Relaxed structures: Tl3ClBr2

Shear strain was applied to Tl3ClBr2 between [0001] and [1-100]. The strain is the decrease of the right angle between them, in hundredths of a radian. Indices refer to the conventional cell of the ordered crystal (P-6m2). Only the atoms relaxed in the strained cells.

Tl3ClBr2 (P-6m2), +1.12% shear strain between [0001] and [1-100], relaxed in PBEsol (GPAW):
{"group": "Cm", "cell": {"a": 7.642, "b": 4.412, "c": 11.965, "beta": 90.64}, "sites": [["Br", "2a", 0.1663, 0.5, 0.6718], ["Br", "2a", 0.1671, 0.5, 0.3283], ["Cl", "2a", 0.4999, 0.5, 0], ["Tl", "2a", 0.3332, 0, 0.1575], ["Tl", "2a", 0.3333, 0, 0.5], ["Tl", "2a", 0.3335, 0, 0.8425]]}

Tl3ClBr2 (P-6m2), +2.25% shear strain between [0001] and [1-100], relaxed in PBEsol (GPAW):
{"group": "Cm", "cell": {"a": 7.642, "b": 4.412, "c": 11.965, "beta": 91.29}, "sites": [["Br", "2a", 0.1661, 0.5, 0.6717], ["Br", "2a", 0.1677, 0.5, 0.3282], ["Cl", "2a", 0.4998, 0.5, 0], ["Tl", "2a", 0.3329, 0, 0.1575], ["Tl", "2a", 0.3331, 0, 0.5], ["Tl", "2a", 0.3339, 0, 0.8425]]}

Tl3ClBr2 (P-6m2), +3.38% shear strain between [0001] and [1-100], relaxed in PBEsol (GPAW):
{"group": "Cm", "cell": {"a": 7.643, "b": 4.412, "c": 11.966, "beta": 91.94}, "sites": [["Br", "2a", 0.1659, 0.5, 0.6718], ["Br", "2a", 0.1684, 0.5, 0.3282], ["Cl", "2a", 0.4994, 0.5, 0], ["Tl", "2a", 0.3327, 0, 0.5], ["Tl", "2a", 0.3327, 0, 0.1575], ["Tl", "2a", 0.3342, 0, 0.8425]]}
